Relaxed surfaces of Sr3Mo2O7 (I4/mmm)

Miller indices refer to the conventional cell with roughly a = 4.0 Å, c = 21.3 Å. A slab's termination, or an adsorbate's site, needn't be the most stable one. Unless it was free, the lattice is the bulk crystal's, which may come from another functional.

A (001) slab (4 Mo, 14 O and 6 Sr atoms), relaxed in r2SCAN with the first 4 atoms held:
24
Lattice="3.9202 0 0 0 7.9922 0 0 0 23.5697" pbc="T T F"
Sr 1.96 1.997 11.785
O 0 3.995 11.785
Sr 1.96 5.993 11.785
O 0 7.991 11.785
O 0 -0.001 7.722
O 0 3.995 7.722
Sr 1.96 1.995 7.955
Sr 1.96 5.991 7.955
Mo 0 3.995 9.744
Mo 0 7.991 9.744
O 0 1.997 9.753
O 1.96 3.995 9.763
O 0 5.993 9.753
O 1.96 7.991 9.763
Mo 0 -0.001 13.826
O 1.96 -0.001 13.807
O 0 1.997 13.816
Mo 0 3.996 13.826
O 1.96 3.996 13.807
O 0 5.994 13.816
Sr 1.96 1.999 15.615
Sr 1.96 5.995 15.615
O 0 3.995 15.848
O 0 7.991 15.848

A (001) slab with CO added as an adsorbate (1 C, 8 Mo, 29 O and 12 Sr atoms, net moment 0.2 μB), relaxed in r2SCAN with the first 28 atoms held:
50
Lattice="7.8403 0 0 0 7.9922 0 0 0 23.5697" pbc="T T F"
O 0 -0.001 6.472
O 3.92 -0.001 6.472
O 0 3.995 6.472
O 3.92 3.995 6.472
Sr 1.96 1.995 6.705
Sr 5.88 1.995 6.705
Sr 1.96 5.991 6.705
Sr 5.88 5.991 6.705
O 0 1.997 8.503
O 3.92 1.997 8.503
Mo 0 3.995 8.494
O 1.96 3.995 8.513
Mo 3.92 3.995 8.494
O 5.88 3.995 8.513
O 0 5.993 8.503
O 3.92 5.993 8.503
Mo 0 7.991 8.494
O 1.96 7.991 8.513
Mo 3.92 7.991 8.494
O 5.88 7.991 8.513
Sr 1.96 1.997 10.535
Sr 5.88 1.997 10.535
O 0 3.995 10.535
O 3.92 3.995 10.535
Sr 1.96 5.993 10.535
Sr 5.88 5.993 10.535
O 0 7.991 10.535
O 3.92 7.991 10.535
O 5.865 0.25 12.451
Mo 3.917 3.992 12.55
O 1.966 4.236 12.538
O 4.15 5.99 12.517
O 7.59 5.964 12.46
Mo 7.824 7.959 12.516
O 0.228 2.007 12.607
O 3.678 1.989 12.588
O 5.88 3.748 12.579
Mo 0.008 3.994 12.566
O 1.973 7.743 12.622
Mo 3.919 7.986 12.589
Sr 5.885 1.942 14.421
Sr 5.795 5.797 14.418
Sr 2.033 2.295 14.522
O 0.06 4.1 14.536
Sr 2.02 6.023 14.51
O 4.116 7.926 14.512
O 3.894 4.039 14.626
O 7.532 7.512 14.71
C 0.227 0.509 15.465
O 1.341 0.204 15.979

A (001) slab with CO added as an adsorbate (1 C, 8 Mo, 29 O and 12 Sr atoms, net moment 0.4 μB), relaxed in r2SCAN with the first 28 atoms held:
50
Lattice="7.8403 0 0 0 7.9922 0 0 0 23.5697" pbc="T T F"
O 0 -0.001 6.472
O 3.92 -0.001 6.472
O 0 3.995 6.472
O 3.92 3.995 6.472
Sr 1.96 1.995 6.705
Sr 5.88 1.995 6.705
Sr 1.96 5.991 6.705
Sr 5.88 5.991 6.705
O 0 1.997 8.503
O 3.92 1.997 8.503
Mo 0 3.995 8.494
O 1.96 3.995 8.513
Mo 3.92 3.995 8.494
O 5.88 3.995 8.513
O 0 5.993 8.503
O 3.92 5.993 8.503
Mo 0 7.991 8.494
O 1.96 7.991 8.513
Mo 3.92 7.991 8.494
O 5.88 7.991 8.513
Sr 1.96 1.997 10.535
Sr 5.88 1.997 10.535
O 0 3.995 10.535
O 3.92 3.995 10.535
Sr 1.96 5.993 10.535
Sr 5.88 5.993 10.535
O 0 7.991 10.535
O 3.92 7.991 10.535
O 5.872 0.234 12.513
O 0.249 1.974 12.451
O 5.851 3.74 12.462
Mo 7.819 3.972 12.511
Mo 3.916 7.99 12.55
O 3.669 2 12.6
Mo 3.918 4.008 12.588
O 1.97 4.218 12.626
O 4.156 5.999 12.553
O 7.592 6.009 12.607
O 1.958 7.746 12.571
Mo 7.837 7.991 12.57
Sr 5.683 1.909 14.418
Sr 1.895 1.995 14.435
O 7.788 0.166 14.502
O 4.047 4.059 14.544
Sr 2.24 6.097 14.527
Sr 5.916 6.063 14.499
O 3.956 7.971 14.632
O 7.44 3.616 14.722
C 0.534 4.205 15.5
O 0.185 5.329 15.96

A (001) slab (8 Mo, 28 O and 12 Sr atoms), relaxed in r2SCAN with the first 28 atoms held:
48
Lattice="7.8403 0 0 0 7.9922 0 0 0 23.5697" pbc="T T F"
O 0 -0.001 6.472
O 3.92 -0.001 6.472
O 0 3.995 6.472
O 3.92 3.995 6.472
Sr 1.96 1.995 6.705
Sr 5.88 1.995 6.705
Sr 1.96 5.991 6.705
Sr 5.88 5.991 6.705
O 0 1.997 8.503
O 3.92 1.997 8.503
Mo 0 3.995 8.494
O 1.96 3.995 8.513
Mo 3.92 3.995 8.494
O 5.88 3.995 8.513
O 0 5.993 8.503
O 3.92 5.993 8.503
Mo 0 7.991 8.494
O 1.96 7.991 8.513
Mo 3.92 7.991 8.494
O 5.88 7.991 8.513
Sr 1.96 1.997 10.535
Sr 5.88 1.997 10.535
O 0 3.995 10.535
O 3.92 3.995 10.535
Sr 1.96 5.993 10.535
Sr 5.88 5.993 10.535
O 0 7.991 10.535
O 3.92 7.991 10.535
O 5.878 0.211 12.551
O 0.207 1.997 12.557
O 3.709 1.997 12.564
O 5.879 3.783 12.556
Mo 3.919 3.995 12.573
Mo 7.839 3.995 12.573
O 1.959 4.207 12.551
O 4.127 5.993 12.556
O 7.629 5.993 12.564
O 1.959 7.779 12.555
Mo 3.919 7.991 12.573
Mo 7.839 7.991 12.573
Sr 1.953 1.999 14.396
Sr 5.885 1.992 14.389
Sr 1.959 5.988 14.389
Sr 5.873 5.993 14.396
O 7.835 0.008 14.599
O 0.004 3.988 14.599
O 3.914 4.004 14.597
O 3.924 7.984 14.596
